Relaxed surfaces of BaOs2P2 (I4/mmm)

Miller indices refer to the conventional cell with roughly a = 4.0 Å, c = 12.3 Å. A slab's termination, or an adsorbate's site, needn't be the most stable one. Unless it was free, the lattice is the bulk crystal's, which may come from another functional.

A (112) slab (6 Ba, 12 Os and 12 P atoms), relaxed in r2SCAN:
30
Lattice="5.7308 0 0 0 6.7742 0 0 0 30.4079" pbc="T T F"
P 0 3.612 7.956
Ba 2.865 5.558 8.463
Os 1.558 2.202 8.819
Os 4.173 2.202 8.819
P 0 0.515 9.483
P 2.865 2.661 10.668
Os 1.422 0.943 11.294
Os 4.309 0.943 11.294
Ba 0 4.339 11.324
P 2.865 6.084 12.114
P 0 1.399 13.083
Ba 2.865 3.132 13.924
Os 1.436 6.526 13.902
Os 4.295 6.526 13.902
P 0 4.889 14.717
P 2.865 0.175 15.691
Ba 0 1.932 16.484
Os 1.43 5.312 16.506
Os 4.301 5.312 16.506
P 2.865 3.665 17.324
P 0 5.754 18.294
Ba 2.865 0.725 19.084
Os 1.444 4.122 19.114
Os 4.287 4.122 19.114
P 0 2.403 19.74
P 2.865 4.549 20.925
Os 1.307 2.862 21.588
Os 4.424 2.862 21.588
Ba 0 6.281 21.945
P 2.865 1.452 22.451

A (101) slab (4 Ba, 8 Os and 8 P atoms), relaxed in r2SCAN:
20
Lattice="4.0523 0 0 -2.0261 6.4641 0 0 0 29.9877" pbc="T T F"
P 2.026 1.361 7.914
Os 0 2.308 8.392
Ba 2.026 5.284 9.063
Os 2.026 1.678 10.213
P 0 2.78 10.621
P 0 6.387 11.74
Os 0 1.006 12.114
Ba 2.026 3.941 13.065
Os 2.026 0.369 14.034
P 0 1.463 14.393
P 0 5.114 15.595
Os 2.026 6.209 15.953
Ba 2.026 2.636 16.923
Os 0 5.572 17.874
P 0 0.191 18.248
P 0 3.797 19.366
Os 2.026 4.9 19.775
Ba 2.026 1.293 20.924
Os 0 4.27 21.595
P 2.026 5.216 22.073

A (103) slab (5 Ba, 10 Os and 10 P atoms), relaxed in r2SCAN:
25
Lattice="4.0523 0 0 -2.0261 8.6387 0 0 0 28.7574" pbc="T T F"
Os 2.026 2.222 8.077
P 0 3.065 8.647
P 0 8.603 8.556
Ba 2.026 5.893 8.711
Os 0 0.833 9.396
Os 0 7.976 10.8
P 0 5.728 11.397
Ba 2.026 2.923 11.464
P 0 0.157 11.613
Os 2.026 6.53 12.207
Os 0 5.111 13.646
P 0 2.88 14.305
Ba 2.026 0.085 14.379
P 2.026 5.928 14.452
Os 2.026 3.697 15.111
Os 0 2.278 16.55
P 0 0.012 17.145
Ba 0 5.885 17.294
P 2.026 3.08 17.36
Os 2.026 0.832 17.958
Os 2.026 7.975 19.362
Ba 0 2.915 20.046
P 2.026 5.743 20.11
P 2.026 0.205 20.201
Os 0 6.586 20.68

A (113) slab (18 Ba, 36 Os and 36 P atoms), relaxed in r2SCAN:
90
Lattice="11.4616 0 0 2.8654 14.987 0 0 0 26.3624" pbc="T T F"
Ba 11.461 0.287 7.935
P 2.894 4.887 8.029
P 8.566 4.882 8.023
Os 4.426 3.336 8.63
Os 7.035 3.334 8.629
Os 1.301 3.364 8.61
Os 10.159 3.362 8.609
Ba 5.725 6.695 8.829
Ba 11.469 6.722 8.836
P 2.871 1.538 8.939
P 8.59 1.536 8.939
P 2.868 11.598 9.092
P 8.594 11.498 9.165
Os 4.414 10.036 9.744
Os 7.028 9.96 9.749
Os 10.165 9.965 9.746
Os 12.778 10.04 9.742
P 8.596 8.202 10.145
P 2.865 8.276 10.134
Ba 5.912 13.339 10.146
Ba 11.28 13.34 10.147
P 5.731 3.432 10.525
P 11.461 3.448 10.516
Os 4.285 1.633 10.818
Os 7.177 1.632 10.817
Os 1.448 1.651 10.801
Os 10.014 1.65 10.801
P 2.866 14.866 11.29
Ba 2.881 5.01 11.429
Ba 8.58 5.004 11.429
P 8.596 14.869 11.383
P 5.734 10.136 11.648
P 11.458 10.141 11.647
Os 7.179 8.339 12.002
Os 10.011 8.346 12
Os 4.285 8.354 11.995
Os 12.909 8.361 11.993
P 5.726 6.585 12.522
P 11.466 6.594 12.511
Ba 2.866 11.712 12.561
Ba 8.595 11.683 12.628
P 2.859 1.798 12.655
P 8.603 1.797 12.655
Os 1.425 0.025 13.141
Os 10.037 0.025 13.141
Os 4.306 0.072 13.221
Os 7.156 0.072 13.221
Ba 11.462 3.402 13.734
P 5.737 13.286 13.708
P 11.455 13.287 13.708
Ba 5.73 3.373 13.801
P 2.87 8.5 13.841
P 8.591 8.491 13.851
Os 1.417 6.746 14.361
Os 4.311 6.731 14.368
Os 7.148 6.724 14.37
Os 10.047 6.738 14.363
P 2.862 4.948 14.714
P 8.6 4.943 14.715
Ba 5.715 10.075 14.934
Ba 11.478 10.081 14.933
P 11.462 0.216 14.98
P 5.73 0.219 15.072
Os 4.312 13.452 15.545
Os 12.881 13.452 15.545
Os 7.148 13.433 15.561
Os 10.044 13.434 15.562
P 8.597 11.636 15.847
P 2.865 11.652 15.837
Ba 2.685 1.745 16.216
Ba 8.778 1.745 16.216
P 5.731 6.809 16.228
P 11.461 6.882 16.218
Os 4.182 5.048 16.619
Os 7.279 5.044 16.621
Os 1.568 5.124 16.614
Os 9.893 5.12 16.617
P 11.464 3.586 17.198
P 5.728 3.487 17.27
P 5.725 13.547 17.424
P 11.468 13.549 17.424
Ba 2.871 8.39 17.534
Ba 8.589 8.362 17.527
Os 4.17 11.748 17.732
Os 13.023 11.751 17.734
Os 7.295 11.72 17.752
Os 9.899 11.722 17.753
P 5.703 10.197 18.333
P 11.492 10.202 18.339
Ba 8.596 14.798 18.427

A (215) slab (8 Ba, 16 Os and 16 P atoms), relaxed in r2SCAN:
40
Lattice="8.8731 0 0 -4.2464 7.791 0 0 0 26.8309" pbc="T T F"
P -1.342 6.246 8.001
Os 5.471 5.402 8.18
Ba -0.637 2.903 8.256
P 4.123 7.176 8.708
Os 1.739 0.225 8.858
P 4.663 3.504 9.143
Os 2.595 2.535 9.471
Ba 5.22 0.005 9.657
Os 3.508 5.29 10.109
P 1.347 4.457 10.178
Os 8.674 0.134 10.876
P 1.995 0.891 11.046
Ba -1.895 5.334 11.251
P 7.41 1.943 11.64
Os 0.735 2.739 11.621
Os 1.657 5.336 12.313
P 3.841 6.142 12.257
Ba 4.265 2.766 12.636
Os 6.821 0.166 13.034
P 0.4 7.125 13.076
Os -1.104 2.762 13.797
P 1.07 3.594 13.755
Ba 1.452 0.163 14.195
Os -0.187 5.383 14.518
P -2.371 4.578 14.574
Os 4.981 0.189 15.21
P 7.18 0.985 15.191
Ba 3.365 5.385 15.58
P 3.722 2.037 15.785
Os 5.916 2.794 15.954
Os -2.037 5.429 16.721
P 0.123 6.262 16.653
Ba 0.497 2.923 17.174
Os 3.122 0.393 17.36
P -3.192 7.215 17.688
Os 3.978 2.703 17.973
P 6.22 3.543 18.123
Ba 6.353 0.026 18.575
Os 4.873 5.317 18.651
P 2.812 4.473 18.829

A (305) slab (9 Ba, 18 Os and 18 P atoms), relaxed in r2SCAN:
45
Lattice="4.0523 0 0 -2.0261 21.0177 0 0 0 26.9659" pbc="T T F"
P 0 7.127 7.978
Os 2.026 7.999 8.596
Ba 2.026 4.537 8.89
P 2.026 13.529 9.061
Os 2.026 0.889 9.25
P 0 1.846 9.556
Os 0 14.383 9.691
Ba 0 10.839 9.756
Os 0 7.097 10.305
P 0 19.872 10.32
P 2.026 8.115 10.874
Os 2.026 20.912 10.892
Ba 2.026 17.222 10.968
Os 2.026 13.455 11.378
P 0 5.117 11.519
P 0 14.471 11.971
Os 2.026 6.125 12.072
Ba 2.026 2.436 12.338
P 2.026 11.457 12.558
Os 0 19.846 12.637
Os 0 12.46 13.123
P 2.026 20.83 13.219
Ba 0 8.803 13.483
P 0 17.794 13.747
Os 0 5.147 13.843
Os 2.026 18.778 14.329
P 2.026 6.149 14.407
Ba 2.026 15.17 14.628
Os 2.026 11.481 14.894
P 0 3.135 14.995
P 0 12.489 15.447
Os 2.026 4.152 15.588
Ba 2.026 0.385 15.998
P 2.026 9.491 16.092
Os 0 17.712 16.074
P 2.026 18.752 16.646
Os 0 10.509 16.661
Ba 0 6.767 17.21
Os 0 3.224 17.275
P 0 15.76 17.41
Os 2.026 16.717 17.716
P 2.026 4.077 17.905
Ba 2.026 13.07 18.076
Os 2.026 9.607 18.37
P 0 10.479 18.988
